Relaxed structures from a DFT study of CH on Te's site in free-standing monolayer GaTe

They can include metastable forms and reference structures, such as a clean host or a free molecule. Learned potentials proposed many of the starting structures, and made any amorphous part.

A slab (CGa72HTe71, charge +2, net moment 1 μB), relaxed in r2SCAN+rVV10:
145
Lattice="24.3866 0 0 -12.1933 21.1194 0 0 0 21" pbc="T T F"
Te 0.001 2.344 7.778
Te -6.067 19.93 7.832
Te 6.067 19.931 7.835
Te 4.075 2.343 7.881
Te 8.146 2.341 7.881
Te 12.196 2.346 7.876
Te 16.242 2.342 7.874
Te 20.311 2.345 7.881
Te -2.038 5.871 7.901
Te 2.039 5.871 7.898
Te 6.12 5.875 7.896
Te 10.173 5.867 7.881
Te 14.217 5.866 7.874
Te 18.266 5.875 7.892
Te -4.072 9.405 7.884
Te 0.002 9.422 7.852
Te 4.074 9.405 7.882
Te 8.137 9.393 7.875
Te 12.195 9.384 7.882
Te 16.252 9.392 7.873
Te -6.095 12.906 7.872
Te -2.033 12.92 7.859
Te 2.035 12.919 7.859
Te 6.096 12.905 7.871
Te 10.158 12.893 7.881
Te 14.231 12.894 7.883
Te -8.114 16.413 7.884
Te -4.054 16.419 7.862
Te 0 16.425 7.875
Te 4.055 16.418 7.864
Te 8.116 16.412 7.89
Te 12.196 16.403 7.907
Te -10.155 19.941 7.882
Te -2.021 19.941 7.863
Te 2.023 19.942 7.861
Te 10.159 19.943 7.887
Ga 0.004 0.016 9.099
Ga -2.018 3.5 9.091
Ga 2.019 3.501 9.091
Ga 6.115 3.516 9.109
Ga 10.176 3.523 9.143
Ga 14.217 3.525 9.143
Ga 18.27 3.517 9.109
Ga 12.198 7.043 9.149
Ga 0.002 7.086 9.088
Ga 4.081 7.057 9.106
Ga 8.161 7.057 9.139
Ga 16.226 7.056 9.139
Ga 20.304 7.056 9.105
Ga -2.032 10.587 9.123
Ga 2.035 10.587 9.123
Ga 6.114 10.569 9.143
Ga 10.168 10.551 9.15
Ga 14.222 10.551 9.149
Ga 18.273 10.569 9.142
Ga 12.194 14.041 9.138
Ga -4.063 14.08 9.135
Ga 0.001 14.082 9.134
Ga 4.064 14.079 9.136
Ga 8.125 14.06 9.142
Ga 16.263 14.064 9.142
Ga -10.146 17.589 9.107
Ga -6.072 17.597 9.122
Ga -2.03 17.598 9.134
Ga 2.03 17.6 9.134
Ga 6.072 17.598 9.121
Ga 10.151 17.588 9.105
Ga -8.084 21.093 9.089
Ga -4.049 21.102 9.123
Ga 0.001 21.117 9.136
Ga 4.049 21.108 9.122
Ga 8.086 21.096 9.09
Ga 0.004 0.427 11.533
Ga -1.659 3.292 11.531
Ga 1.659 3.295 11.531
Ga 6.05 3.514 11.548
Ga 18.335 3.515 11.546
Ga 4.047 7.002 11.547
Ga 20.337 7.001 11.547
Ga 0.002 7.076 11.53
Ga -10.177 17.646 11.548
Ga 10.182 17.645 11.548
Ga -8.095 21.1 11.525
Ga 4.057 21.11 11.55
Ga 8.097 21.102 11.525
Ga 12.194 -0.002 11.563
Ga 10.159 3.521 11.572
Ga 14.233 3.522 11.57
Ga 12.198 7.04 11.577
Ga 16.237 7.05 11.568
Ga 8.151 7.051 11.569
Ga -2.029 10.579 11.551
Ga 2.032 10.578 11.551
Ga 6.104 10.556 11.571
Ga 10.165 10.552 11.578
Ga 14.225 10.552 11.577
Ga 18.283 10.556 11.57
Ga -8.13 14.08 11.571
Ga -4.063 14.081 11.562
Ga 0.001 14.079 11.562
Ga 4.065 14.078 11.562
Ga 8.132 14.075 11.571
Ga 12.194 14.052 11.57
Ga -6.079 17.604 11.55
Ga -2.032 17.6 11.562
Ga 2.032 17.602 11.562
Ga 6.078 17.604 11.55
Ga -4.058 21.105 11.551
C 0.001 2.342 12.123
Te -1.973 5.745 12.649
Te 3.931 2.348 12.672
Te 20.454 2.35 12.672
Te 1.973 5.746 12.655
Te -10.227 20.059 12.675
Te 10.231 20.06 12.668
Te 8.09 2.34 12.793
Te 12.196 2.343 12.829
Te 16.298 2.341 12.799
Te 6.09 5.859 12.779
Te 10.162 5.863 12.835
Te 14.229 5.862 12.841
Te 18.296 5.858 12.781
Te -4.043 9.357 12.788
Te 0.001 9.393 12.8
Te 4.045 9.357 12.791
Te 8.127 9.385 12.841
Te 12.195 9.384 12.844
Te 16.261 9.384 12.841
Te -6.092 12.907 12.832
Te -2.033 12.907 12.829
Te 2.034 12.907 12.829
Te 6.093 12.906 12.834
Te 10.159 12.905 12.835
Te 14.23 12.906 12.833
Te -4.066 16.426 12.825
Te 0 16.425 12.82
Te 4.066 16.425 12.823
Te 12.195 16.437 12.768
Te -8.14 16.462 12.789
Te 8.142 16.461 12.782
Te -6.095 19.946 12.815
Te -2.033 19.948 12.825
Te 2.035 19.949 12.826
Te 6.095 19.948 12.811
H -0.001 2.347 13.222

A slab (CGa72HTe71, net moment 1 μB), relaxed in r2SCAN+rVV10:
145
Lattice="24.3866 0 0 -12.1933 21.1194 0 0 0 21" pbc="T T F"
Te 0.001 2.343 7.778
Te 0.001 9.406 7.84
Te -6.079 19.934 7.837
Te 6.08 19.934 7.836
Te 4.073 2.345 7.861
Te 8.134 2.346 7.871
Te 12.194 2.349 7.887
Te 16.254 2.345 7.87
Te 20.316 2.345 7.862
Te -2.037 5.87 7.868
Te 2.039 5.87 7.867
Te 6.108 5.87 7.856
Te 10.164 5.865 7.886
Te 14.224 5.866 7.886
Te 18.279 5.871 7.855
Te -4.067 9.389 7.87
Te 4.069 9.389 7.871
Te 8.131 9.387 7.886
Te 12.194 9.385 7.892
Te 16.257 9.387 7.885
Te -6.099 12.904 7.886
Te -2.033 12.909 7.871
Te 2.035 12.909 7.871
Te 6.1 12.904 7.887
Te 10.161 12.903 7.886
Te 14.227 12.903 7.886
Te -8.128 16.422 7.87
Te -4.062 16.422 7.872
Te 0.001 16.425 7.878
Te 4.063 16.421 7.872
Te 8.129 16.421 7.87
Te 12.194 16.414 7.854
Te -10.16 19.937 7.855
Te -2.028 19.945 7.872
Te 2.029 19.944 7.871
Te 10.162 19.938 7.855
Ga 0.001 0.014 9.1
Ga -2.014 3.505 9.095
Ga 2.017 3.505 9.093
Ga 6.098 3.525 9.115
Ga 10.158 3.517 9.143
Ga 14.23 3.517 9.143
Ga 18.29 3.525 9.113
Ga 4.074 7.037 9.115
Ga 8.129 7.038 9.139
Ga 12.194 7.037 9.148
Ga 16.259 7.038 9.138
Ga 20.313 7.037 9.114
Ga 0.001 7.063 9.093
Ga -6.094 10.557 9.143
Ga -2.029 10.56 9.123
Ga 2.031 10.56 9.123
Ga 6.095 10.557 9.143
Ga 10.161 10.56 9.148
Ga 14.227 10.56 9.148
Ga -8.13 14.083 9.143
Ga -4.063 14.079 9.136
Ga 0.001 14.076 9.133
Ga 4.064 14.079 9.136
Ga 8.131 14.083 9.143
Ga 12.194 14.082 9.138
Ga -6.095 17.601 9.123
Ga -2.033 17.599 9.133
Ga 2.035 17.599 9.133
Ga 6.096 17.601 9.123
Ga 10.169 17.596 9.114
Ga 14.219 17.597 9.115
Ga -8.112 21.102 9.092
Ga -4.067 21.114 9.123
Ga 0.001 21.117 9.136
Ga 4.067 21.114 9.122
Ga 8.113 21.102 9.091
Ga 0.002 0.428 11.521
Ga -1.652 3.296 11.523
Ga 1.656 3.296 11.52
Ga 6.031 3.521 11.541
Ga 18.356 3.522 11.539
Ga 0.001 7.049 11.523
Ga 4.038 6.981 11.541
Ga 20.349 6.981 11.54
Ga -2.026 10.551 11.549
Ga 2.028 10.551 11.55
Ga -6.101 17.608 11.549
Ga 6.103 17.608 11.549
Ga 10.199 17.656 11.54
Ga 14.189 17.656 11.54
Ga -8.124 21.11 11.521
Ga -4.075 21.116 11.549
Ga 4.077 21.116 11.549
Ga 8.125 21.109 11.521
Ga 12.194 -0.002 11.561
Ga 10.141 3.515 11.57
Ga 14.247 3.515 11.57
Ga 8.118 7.032 11.566
Ga 12.194 7.034 11.574
Ga 16.269 7.032 11.565
Ga -6.083 10.543 11.569
Ga 6.085 10.544 11.57
Ga 10.158 10.562 11.574
Ga 14.23 10.562 11.574
Ga -8.135 14.099 11.57
Ga -4.064 14.078 11.561
Ga 0.001 14.073 11.56
Ga 4.065 14.079 11.562
Ga 8.137 14.099 11.57
Ga 12.194 14.094 11.565
Ga -2.036 17.6 11.56
Ga 2.038 17.6 11.56
C 0.002 2.342 12.124
Te 3.929 2.35 12.694
Te 20.459 2.35 12.691
Te -1.97 5.743 12.687
Te 1.972 5.742 12.689
Te -10.234 20.058 12.703
Te 10.236 20.058 12.701
Te 8.078 2.344 12.803
Te 12.194 2.345 12.819
Te 16.31 2.344 12.802
Te 6.079 5.853 12.816
Te 10.153 5.862 12.827
Te 14.235 5.862 12.827
Te 18.309 5.853 12.815
Te -4.038 9.342 12.803
Te 4.039 9.342 12.804
Te 0.001 9.375 12.808
Te 8.123 9.379 12.828
Te 12.194 9.385 12.829
Te 16.265 9.379 12.827
Te -6.096 12.905 12.819
Te -2.033 12.896 12.815
Te 2.034 12.896 12.815
Te 6.097 12.906 12.819
Te 10.164 12.915 12.827
Te 14.224 12.915 12.826
Te -4.073 16.428 12.814
Te 0.001 16.425 12.813
Te 4.074 16.429 12.814
Te 12.194 16.448 12.816
Te -8.154 16.47 12.802
Te 8.155 16.47 12.802
Te -6.107 19.95 12.809
Te -2.039 19.95 12.815
Te 2.041 19.95 12.814
Te 6.108 19.951 12.809
H 0.003 2.345 13.222

A slab (CGa72HTe71, net moment 1 μB), relaxed in r2SCAN+rVV10:
145
Lattice="24.3866 0 0 -12.1933 21.1194 0 0 0 21" pbc="T T F"
Te 0.001 2.332 7.775
Te 0.001 9.39 7.833
Te -6.08 19.922 7.834
Te 6.082 19.923 7.834
Te 4.071 2.334 7.865
Te 8.133 2.333 7.866
Te 12.194 2.336 7.879
Te 16.255 2.333 7.866
Te 20.318 2.334 7.863
Te -2.037 5.855 7.862
Te 2.038 5.855 7.864
Te 6.107 5.858 7.853
Te 10.164 5.852 7.88
Te 14.225 5.852 7.88
Te 18.281 5.857 7.852
Te -4.066 9.374 7.866
Te 4.068 9.374 7.866
Te 8.131 9.373 7.881
Te 12.194 9.372 7.887
Te 16.257 9.373 7.881
Te -6.099 12.89 7.88
Te -2.034 12.894 7.864
Te 2.035 12.894 7.864
Te 6.101 12.89 7.88
Te 10.162 12.89 7.882
Te 14.226 12.89 7.881
Te -8.128 16.409 7.866
Te -4.063 16.409 7.864
Te 0.001 16.412 7.869
Te 4.064 16.409 7.864
Te 8.13 16.409 7.866
Te 12.194 16.401 7.851
Te -10.161 19.925 7.86
Te -2.028 19.932 7.864
Te 2.03 19.932 7.864
Te 10.162 19.925 7.859
Ga 0 0.006 9.099
Ga -2.013 3.494 9.098
Ga 2.013 3.494 9.097
Ga 6.099 3.513 9.113
Ga 10.159 3.504 9.137
Ga 14.23 3.504 9.137
Ga 18.29 3.513 9.113
Ga 0 7.048 9.092
Ga 4.072 7.022 9.113
Ga 8.129 7.024 9.134
Ga 12.194 7.024 9.142
Ga 16.26 7.024 9.134
Ga 20.316 7.022 9.113
Ga -2.028 10.545 9.117
Ga 2.029 10.545 9.118
Ga 6.095 10.543 9.138
Ga 10.161 10.546 9.142
Ga 14.228 10.546 9.142
Ga 18.293 10.543 9.137
Ga -4.063 14.066 9.128
Ga 0.001 14.063 9.124
Ga 4.064 14.066 9.128
Ga 8.13 14.07 9.138
Ga 12.194 14.068 9.134
Ga 16.258 14.069 9.137
Ga -6.094 17.588 9.118
Ga -2.033 17.586 9.124
Ga 2.035 17.586 9.124
Ga 6.096 17.588 9.118
Ga 10.169 17.582 9.113
Ga 14.219 17.581 9.113
Ga -8.11 21.091 9.092
Ga -4.065 21.101 9.118
Ga 0.001 21.104 9.128
Ga 4.067 21.101 9.118
Ga 8.111 21.092 9.092
Ga 0 0.422 11.523
Ga -1.654 3.287 11.523
Ga 1.655 3.287 11.523
Ga 6.033 3.51 11.538
Ga 18.356 3.509 11.538
Ga 0 7.035 11.521
Ga 4.036 6.967 11.538
Ga 20.352 6.967 11.538
Ga -2.025 10.536 11.544
Ga 2.027 10.536 11.544
Ga -6.1 17.595 11.544
Ga 6.102 17.595 11.544
Ga 10.199 17.641 11.538
Ga 14.189 17.641 11.538
Ga -8.121 21.098 11.522
Ga -4.074 21.104 11.544
Ga 4.076 21.104 11.544
Ga 8.123 21.099 11.521
Ga 10.142 3.502 11.564
Ga 14.246 3.501 11.564
Ga 8.118 7.019 11.56
Ga 12.194 7.021 11.569
Ga 16.27 7.018 11.56
Ga 6.084 10.53 11.564
Ga 10.158 10.547 11.569
Ga 14.23 10.547 11.569
Ga 18.304 10.53 11.564
Ga -4.064 14.065 11.554
Ga 0.001 14.06 11.551
Ga 4.065 14.065 11.554
Ga 8.136 14.085 11.565
Ga 12.194 14.08 11.561
Ga 16.252 14.085 11.564
Ga -2.036 17.588 11.551
Ga 2.037 17.588 11.551
Ga 0.001 21.105 11.554
C 0 2.332 12.126
Te 3.93 2.338 12.691
Te 20.458 2.338 12.694
Te -1.97 5.732 12.694
Te 1.971 5.732 12.692
Te -10.234 20.045 12.697
Te 10.235 20.045 12.698
Te 8.08 2.331 12.798
Te 12.194 2.331 12.813
Te 16.309 2.331 12.798
Te 6.079 5.841 12.813
Te 10.153 5.848 12.822
Te 14.235 5.848 12.822
Te 18.309 5.841 12.813
Te -4.037 9.329 12.798
Te 4.039 9.329 12.798
Te 0.001 9.362 12.805
Te 8.122 9.366 12.822
Te 12.194 9.372 12.825
Te 16.266 9.366 12.822
Te -6.095 12.892 12.812
Te -2.032 12.883 12.807
Te 2.034 12.883 12.807
Te 6.097 12.892 12.813
Te 10.163 12.901 12.821
Te 14.225 12.901 12.821
Te -4.071 16.415 12.807
Te 0.001 16.412 12.805
Te 4.073 16.415 12.807
Te 12.194 16.434 12.814
Te -8.152 16.456 12.798
Te 8.154 16.456 12.798
Te -6.104 19.937 12.805
Te -2.038 19.937 12.808
Te 2.04 19.937 12.807
Te 6.106 19.937 12.805
H 0.001 2.334 13.225

A slab (CGa72HTe71, charge +1), relaxed in r2SCAN+rVV10:
145
Lattice="24.3866 0 0 -12.1933 21.1194 0 0 0 21" pbc="T T F"
Te 0.001 2.33 7.685
Te 8.141 2.331 7.935
Te 12.194 2.332 7.897
Te 16.248 2.331 7.935
Te -2.019 5.849 7.877
Te 2.02 5.849 7.878
Te 6.101 5.868 7.939
Te 10.17 5.858 7.91
Te 14.218 5.858 7.91
Te 18.287 5.868 7.939
Te -4.06 9.379 7.916
Te 0.001 9.39 7.854
Te 4.061 9.379 7.917
Te 8.133 9.383 7.917
Te 12.194 9.378 7.915
Te 16.255 9.383 7.916
Te -6.098 12.892 7.91
Te -2.032 12.896 7.898
Te 2.034 12.896 7.898
Te 6.1 12.892 7.91
Te 10.163 12.891 7.911
Te 14.225 12.891 7.911
Te -8.133 16.404 7.908
Te -4.057 16.402 7.894
Te 0.001 16.409 7.901
Te 4.059 16.402 7.894
Te 8.135 16.404 7.909
Te 12.194 16.396 7.892
Te -10.18 19.927 7.9
Te -6.082 19.913 7.909
Te -2.019 19.924 7.895
Te 2.021 19.924 7.895
Te 6.084 19.914 7.91
Te 10.181 19.927 7.901
Te 4.036 2.337 7.95
Te 20.352 2.337 7.95
Ga 0.001 0.069 9.129
Ga -1.933 3.495 9.128
Ga 1.934 3.494 9.127
Ga 6.089 3.507 9.138
Ga 18.299 3.507 9.138
Ga -4.028 7.025 9.146
Ga 4.029 7.025 9.146
Ga 0 7.057 9.129
Ga -8.132 21.078 9.125
Ga 8.134 21.078 9.125
Ga 10.18 3.517 9.17
Ga 14.208 3.517 9.17
Ga 8.148 7.043 9.168
Ga 12.194 7.038 9.178
Ga 16.24 7.043 9.168
Ga -6.093 10.551 9.174
Ga -2.011 10.551 9.154
Ga 2.012 10.551 9.154
Ga 6.095 10.551 9.174
Ga 10.166 10.554 9.18
Ga 14.222 10.554 9.179
Ga -4.061 14.06 9.166
Ga 0.001 14.062 9.162
Ga 4.062 14.06 9.166
Ga 8.132 14.06 9.175
Ga 12.194 14.061 9.172
Ga 16.256 14.06 9.175
Ga -6.09 17.559 9.155
Ga -2.031 17.576 9.162
Ga 2.032 17.576 9.162
Ga 6.092 17.558 9.155
Ga 10.175 17.581 9.151
Ga 14.214 17.581 9.151
Ga -4.048 21.086 9.152
Ga 0.001 21.106 9.164
Ga 4.049 21.086 9.151
Ga 0.001 0.446 11.548
Ga -1.622 3.307 11.559
Ga 1.624 3.307 11.56
Ga 6.029 3.504 11.582
Ga 10.166 3.514 11.598
Ga 14.222 3.514 11.598
Ga 18.359 3.504 11.582
Ga -3.994 6.972 11.581
Ga 0 7.04 11.552
Ga 3.995 6.972 11.581
Ga 8.14 7.037 11.598
Ga 12.194 7.036 11.605
Ga 16.249 7.037 11.598
Ga -6.084 10.538 11.602
Ga -2.009 10.542 11.582
Ga 2.01 10.542 11.582
Ga 6.085 10.538 11.602
Ga 10.164 10.555 11.606
Ga 14.224 10.555 11.606
Ga -4.061 14.059 11.592
Ga 0.001 14.059 11.59
Ga 4.063 14.059 11.592
Ga 8.138 14.075 11.602
Ga 12.194 14.073 11.599
Ga 16.251 14.075 11.602
Ga -6.095 17.565 11.584
Ga -2.033 17.577 11.589
Ga 2.034 17.577 11.589
Ga 6.096 17.564 11.584
Ga 10.201 17.639 11.58
Ga 14.187 17.639 11.579
Ga -8.141 21.086 11.569
Ga -4.055 21.088 11.583
Ga 0.001 21.107 11.589
Ga 4.056 21.088 11.583
Ga 8.142 21.086 11.569
C 0.001 2.335 12.218
Te 3.917 2.342 12.688
Te 20.471 2.342 12.688
Te -10.25 20.043 12.737
Te 10.252 20.043 12.736
Te 8.093 2.33 12.798
Te 16.295 2.331 12.798
Te -1.955 5.734 12.761
Te 1.956 5.734 12.76
Te 6.076 5.852 12.798
Te 18.312 5.852 12.799
Te -4.033 9.336 12.823
Te 4.034 9.336 12.823
Te -2.031 12.884 12.85
Te 2.032 12.884 12.849
Te -8.155 16.449 12.834
Te 0.001 16.409 12.849
Te 8.157 16.448 12.833
Te -6.102 19.926 12.807
Te -2.028 19.929 12.849
Te 2.029 19.929 12.849
Te 6.104 19.927 12.806
Te 12.194 2.328 12.864
Te 10.16 5.853 12.862
Te 14.228 5.853 12.862
Te 0.001 9.358 12.856
Te 8.125 9.375 12.86
Te 12.194 9.376 12.869
Te 16.263 9.375 12.859
Te -6.094 12.894 12.858
Te 6.095 12.893 12.858
Te 10.164 12.901 12.867
Te 14.224 12.901 12.867
Te -4.064 16.407 12.854
Te 4.066 16.407 12.854
Te 12.194 16.429 12.851
H 0.001 2.324 13.315

A slab (CGa72HTe71, charge +1), relaxed in r2SCAN+rVV10:
145
Lattice="24.3866 0 0 -12.1933 21.1194 0 0 0 21" pbc="T T F"
Te 4.154 2.316 7.654
Te -0.009 2.37 7.667
Te 1.951 5.877 7.727
Te 8.188 2.344 7.815
Te -2.076 5.92 7.795
Te 6.082 5.858 7.824
Te 18.26 5.872 7.828
Te -4.09 9.441 7.794
Te -0.009 9.443 7.783
Te 16.237 9.393 7.837
Te -6.108 12.938 7.816
Te -2.026 12.942 7.824
Te 2.05 12.939 7.833
Te 14.212 12.901 7.84
Te -8.123 16.429 7.811
Te -4.038 16.441 7.817
Te 0.034 16.45 7.845
Te 12.189 16.404 7.836
Te -10.13 19.922 7.764
Te -6.046 19.93 7.783
Te 10.14 19.918 7.809
Te -1.98 19.956 7.831
Te 12.252 2.359 7.871
Te 16.334 2.371 7.899
Te 10.148 5.865 7.859
Te 14.211 5.868 7.865
Te 4.038 9.368 7.86
Te 8.108 9.377 7.868
Te 12.172 9.38 7.863
Te 6.086 12.883 7.878
Te 10.144 12.891 7.866
Te 8.124 16.409 7.869
Te 4.098 16.452 7.868
Te 2.083 19.971 7.866
Te 6.136 19.983 7.863
Te 20.441 2.416 7.952
Ga 2.101 3.478 8.837
Ga 0.012 0.052 8.877
Ga 4.109 0.005 8.984
Ga 6.122 3.486 9.03
Ga 3.978 6.975 9.003
Ga -0.059 7.102 9.031
Ga 20.268 7.099 9.05
Ga 12.234 0.009 9.12
Ga 16.3 0.021 9.145
Ga 20.357 0.03 9.125
Ga 10.202 3.517 9.113
Ga 14.281 3.532 9.142
Ga 8.108 7.026 9.111
Ga 12.178 7.036 9.126
Ga 16.243 7.051 9.108
Ga 6.071 10.531 9.13
Ga 10.144 10.546 9.13
Ga -2.05 10.59 9.066
Ga 2.008 10.593 9.082
Ga 14.21 10.557 9.109
Ga 18.265 10.594 9.076
Ga -4.068 14.099 9.081
Ga 0.01 14.101 9.096
Ga 4.071 14.102 9.122
Ga 8.117 14.059 9.134
Ga 12.186 14.059 9.11
Ga 16.245 14.087 9.086
Ga -10.156 17.587 9.059
Ga -6.079 17.596 9.066
Ga -2.008 17.612 9.094
Ga 2.06 17.623 9.121
Ga 6.122 17.636 9.131
Ga 10.167 17.58 9.095
Ga -4.026 21.114 9.069
Ga -1.891 3.625 9.164
Ga 18.36 3.562 9.161
Ga 1.99 3.212 11.223
Ga 12.214 20.735 11.277
Ga 3.982 6.892 11.439
Ga -8.079 21.107 11.413
Ga 12.236 0.011 11.546
Ga 20.406 0.09 11.544
Ga 6.092 3.473 11.459
Ga 10.192 3.512 11.539
Ga 8.083 7.017 11.538
Ga 16.229 7.047 11.535
Ga 20.2 7.145 11.468
Ga -0.153 7.172 11.459
Ga -2.066 10.605 11.495
Ga 2.008 10.588 11.505
Ga 14.206 10.555 11.536
Ga 18.249 10.617 11.502
Ga 12.184 14.047 11.537
Ga -4.073 14.107 11.507
Ga 0.011 14.098 11.523
Ga 4.072 14.103 11.547
Ga 16.238 14.095 11.513
Ga 10.172 17.538 11.525
Ga -6.081 17.6 11.492
Ga -2.009 17.613 11.521
Ga 2.063 17.627 11.548
Ga 14.225 17.554 11.489
Ga -4.03 21.113 11.496
Ga 16.322 0.033 11.572
Ga 14.31 3.531 11.571
Ga 18.487 3.563 11.587
Ga -1.451 3.834 11.569
Ga 12.164 7.032 11.553
Ga 6.046 10.485 11.559
Ga 10.135 10.538 11.557
Ga 8.109 14.042 11.562
Ga 6.132 17.654 11.559
C 0.445 3.645 12.341
Te 4.007 2.322 12.687
Te 20.707 2.46 12.709
Te -10.139 19.985 12.712
Te -6.093 19.955 12.735
Te 8.12 2.335 12.758
Te 12.242 2.356 12.805
Te 16.396 2.381 12.818
Te 1.566 5.61 12.779
Te 6.001 5.798 12.754
Te 10.117 5.852 12.808
Te 14.21 5.881 12.818
Te 18.276 5.918 12.811
Te -2.165 6.081 12.767
Te 3.946 9.233 12.753
Te 8.09 9.349 12.819
Te 12.176 9.381 12.811
Te 16.251 9.404 12.784
Te -4.108 9.466 12.76
Te -0.023 9.45 12.773
Te -2.04 12.938 12.768
Te 2.04 12.917 12.795
Te 6.058 12.854 12.813
Te 10.151 12.889 12.817
Te 14.225 12.906 12.795
Te -6.114 12.952 12.776
Te -4.058 16.449 12.773
Te 0.02 16.442 12.79
Te 8.136 16.415 12.812
Te 12.211 16.411 12.79
Te -8.125 16.452 12.772
Te 4.1 16.456 12.808
Te -2.011 19.957 12.785
Te 2.08 19.971 12.817
Te 6.19 20.009 12.824
Te 10.237 19.954 12.774
H 0.467 3.21 13.346

A slab (CGa72HTe71, charge +1), relaxed in r2SCAN+rVV10:
145
Lattice="24.3866 0 0 -12.1933 21.1194 0 0 0 21" pbc="T T F"
Te 0 2.344 7.663
Te 4.063 2.349 7.856
Te 8.129 2.344 7.909
Te 12.193 2.345 7.921
Te 16.258 2.344 7.909
Te 20.325 2.348 7.858
Te 6.117 5.857 7.917
Te 10.167 5.86 7.92
Te 14.22 5.86 7.919
Te 18.271 5.856 7.919
Te -4.076 9.389 7.934
Te 0.001 9.406 7.943
Te 4.077 9.389 7.934
Te 8.136 9.383 7.915
Te 12.193 9.378 7.92
Te 16.251 9.383 7.913
Te -6.096 12.904 7.907
Te -2.034 12.922 7.904
Te 2.035 12.922 7.904
Te 6.097 12.905 7.909
Te 10.157 12.893 7.922
Te 14.23 12.893 7.921
Te -8.117 16.422 7.944
Te -4.054 16.421 7.907
Te 0.001 16.428 7.912
Te 4.055 16.422 7.907
Te 8.118 16.423 7.942
Te -6.076 19.944 7.877
Te -2.025 19.944 7.904
Te 2.026 19.945 7.904
Te 6.077 19.944 7.875
Te -10.166 19.974 7.927
Te 10.166 19.974 7.924
Te -2.038 5.826 7.961
Te 2.04 5.829 7.958
Te 12.193 16.417 7.967
Ga 4.1 0.015 9.133
Ga 20.287 0.013 9.134
Ga -0.002 0.103 9.137
Ga -1.97 3.418 9.133
Ga 1.972 3.42 9.128
Ga 0.001 7.035 9.129
Ga 4.084 7.024 9.149
Ga 20.305 7.024 9.147
Ga -10.149 17.63 9.145
Ga 10.149 17.63 9.146
Ga 6.079 3.496 9.157
Ga 10.158 3.512 9.181
Ga 14.23 3.512 9.18
Ga 18.309 3.495 9.156
Ga 8.144 7.037 9.177
Ga 12.194 7.032 9.185
Ga 16.242 7.038 9.175
Ga 10.165 10.545 9.185
Ga 14.222 10.545 9.184
Ga -2.048 10.586 9.161
Ga 2.049 10.586 9.162
Ga 6.118 10.565 9.179
Ga 18.269 10.565 9.178
Ga 12.194 14.047 9.174
Ga -4.069 14.083 9.174
Ga 0.001 14.088 9.173
Ga 4.07 14.084 9.175
Ga 8.125 14.066 9.179
Ga 16.262 14.064 9.178
Ga -6.07 17.617 9.159
Ga -2.028 17.605 9.173
Ga 2.029 17.606 9.173
Ga 6.071 17.618 9.159
Ga -4.056 21.115 9.162
Ga 0.001 21.116 9.175
Ga 4.058 21.114 9.162
Ga 4.084 0.02 11.561
Ga 8.129 -0.002 11.589
Ga 20.304 0.019 11.561
Ga 0.001 0.449 11.573
Ga -1.649 3.244 11.557
Ga 1.65 3.246 11.551
Ga 6.014 3.491 11.585
Ga 10.141 3.51 11.608
Ga 14.246 3.51 11.608
Ga 18.374 3.491 11.585
Ga 0.001 7.029 11.585
Ga 4.049 6.975 11.587
Ga 8.134 7.032 11.604
Ga 12.193 7.029 11.612
Ga 16.253 7.032 11.603
Ga 20.339 6.975 11.586
Ga 10.163 10.546 11.612
Ga 14.224 10.545 11.611
Ga -2.045 10.581 11.592
Ga 2.047 10.58 11.593
Ga 6.109 10.554 11.607
Ga 18.279 10.553 11.605
Ga -8.13 14.077 11.607
Ga -4.07 14.084 11.599
Ga 0.001 14.087 11.6
Ga 4.07 14.085 11.6
Ga 8.131 14.079 11.607
Ga 12.194 14.055 11.605
Ga -6.076 17.623 11.59
Ga -2.03 17.607 11.6
Ga 2.031 17.607 11.6
Ga 6.078 17.624 11.59
Ga -10.177 17.682 11.591
Ga 10.177 17.684 11.591
Ga 0.001 21.117 11.601
Ga 4.067 21.117 11.589
C 0.002 2.338 12.239
Te -1.982 5.718 12.687
Te 1.983 5.718 12.689
Te -10.226 20.074 12.729
Te 10.227 20.075 12.731
Te 8.078 2.343 12.845
Te 16.31 2.342 12.844
Te 3.921 2.351 12.789
Te 20.464 2.35 12.79
Te 6.089 5.842 12.835
Te 18.299 5.842 12.832
Te -4.051 9.348 12.815
Te 4.053 9.348 12.817
Te 0.001 9.386 12.791
Te 12.193 16.445 12.783
Te -8.14 16.464 12.805
Te 8.141 16.465 12.807
Te -6.103 19.96 12.846
Te 6.104 19.96 12.849
Te 12.194 2.343 12.86
Te 10.157 5.857 12.869
Te 14.23 5.857 12.868
Te 8.128 9.377 12.873
Te 12.194 9.378 12.875
Te 16.26 9.376 12.872
Te -6.094 12.905 12.87
Te -2.035 12.913 12.862
Te 2.036 12.913 12.863
Te 6.095 12.906 12.871
Te 10.159 12.902 12.865
Te 14.229 12.902 12.865
Te -4.065 16.428 12.857
Te 0.001 16.429 12.862
Te 4.066 16.429 12.858
Te -2.036 19.951 12.862
Te 2.037 19.951 12.862
H 0.005 2.357 13.337
